Relaxed structures: Ca on ZnTe(110)

The contact is strained to fit the semiconductor's face, in one or more orientations, and the learned potential PET-MAD chose the terminations. DFT then relaxed each cell, with the semiconductor's middle held.

A periodic cell with two interfaces (Ca25Te45Zn40), relaxed in r2SCAN:
110
Lattice="4.3237 6.1147 0 -8.6474 6.1147 0 2.6904 0.6179 41.6174" pbc="T T T"
Zn -4.324 6.115 1.081
Zn 0 6.115 1.081
Zn 4.324 6.115 1.081
Te -6.486 7.643 1.081
Te -2.162 7.643 1.081
Te 2.162 7.643 1.081
Zn -2.162 3.057 3.243
Zn 2.162 3.057 3.243
Te -4.324 4.586 3.243
Te 0 4.586 3.243
Zn -2.162 9.172 3.243
Te -4.324 10.701 3.243
Zn -4.324 6.115 5.405
Zn 0 6.115 5.405
Zn 4.324 6.115 5.405
Te -6.486 7.643 5.405
Te -2.162 7.643 5.405
Te 2.162 7.643 5.405
Zn 2.159 3.049 7.549
Zn -2.197 3.113 7.497
Te -4.372 4.604 7.57
Te -0.002 4.575 7.554
Zn -2.188 9.13 7.559
Te -4.344 10.733 7.682
Te -6.447 7.625 9.704
Te 1.953 7.862 9.688
Zn 0.103 5.992 9.778
Zn -4.24 6.094 9.772
Zn 4.062 6.451 9.756
Te -2.124 7.606 9.785
Ca -2.612 10.509 10.709
Te -4.293 4.741 12.092
Te -0.001 4.786 12.071
Te 4.029 5.828 12.467
Ca 1.63 2.199 12.666
Ca -2.126 2.555 12.725
Ca -2.279 6.985 13.145
Zn -3.814 9.782 14.648
Zn -5.199 7.613 14.751
Ca 2.022 5.078 14.887
Te 0.268 7.663 15.005
Zn -3.203 12.212 15.217
Ca -4.964 4.582 15.319
Te -0.384 2.969 15.425
Zn -3.228 7.867 16.098
Ca -1.309 5.712 16.823
Ca 2.023 1.91 17.42
Ca 1.935 7.989 17.714
Ca -3.675 10.458 17.677
Te 1.558 4.943 18.234
Te -3.847 4.664 18.408
Zn -3.408 7.618 18.578
Ca -1.031 4.635 20.35
Ca -1.198 8.794 20.441
Ca 3.405 5.379 20.851
Ca -5.339 6.702 21.04
Te 1.862 8.045 20.984
Te 1.255 3.678 22.338
Te -2.376 6.541 22.341
Zn 5.028 6.428 23.199
Ca 0.623 6.542 23.572
Ca -3.347 9.568 23.594
Zn -5.96 7.772 23.846
Ca -1.354 3.074 23.939
Te -0.209 9.527 24.179
Zn 3.468 6.337 25.113
Ca -3.98 6.19 25.361
Zn 1.591 0.605 25.796
Ca 2.05 3.575 26.082
Te -0.723 5.418 26.082
Zn -3.784 10.733 26.491
Ca -1.418 8.6 26.878
Ca 2.752 6.593 28.243
Te -3.576 6.994 28.449
Zn -4.122 9.709 28.617
Te 0.697 2.6 28.794
Ca -2.096 12.11 28.758
Ca -1.662 4.616 28.884
Te 0.437 8.624 29.394
Zn 4.556 4.306 30.96
Ca -2.237 8.146 31.055
Te 2.749 6.062 31.509
Ca 1.239 3.462 31.62
Zn 0.597 9.949 31.837
Te -1.613 11.421 31.845
Te -1.472 5.176 31.948
Te -3.817 8.353 33.929
Zn 2.676 6.787 34.049
Te 0.49 8.317 34.003
Zn -5.887 6.716 34.085
Zn -1.693 6.778 34.133
Te 0.57 2.072 34.201
Zn 0.529 3.675 36.213
Te -1.633 5.204 36.213
Te 2.69 5.204 36.213
Zn -3.795 9.79 36.213
Zn 0.529 9.79 36.213
Te -1.633 11.319 36.213
Te 0.529 2.147 38.375
Zn -5.957 6.733 38.375
Zn -1.633 6.733 38.375
Zn 2.69 6.733 38.375
Te -3.795 8.261 38.375
Te 0.529 8.261 38.375
Zn 0.529 3.675 40.537
Te -1.633 5.204 40.537
Te 2.69 5.204 40.537
Zn -3.795 9.79 40.537
Zn 0.529 9.79 40.537
Te -1.633 11.319 40.537
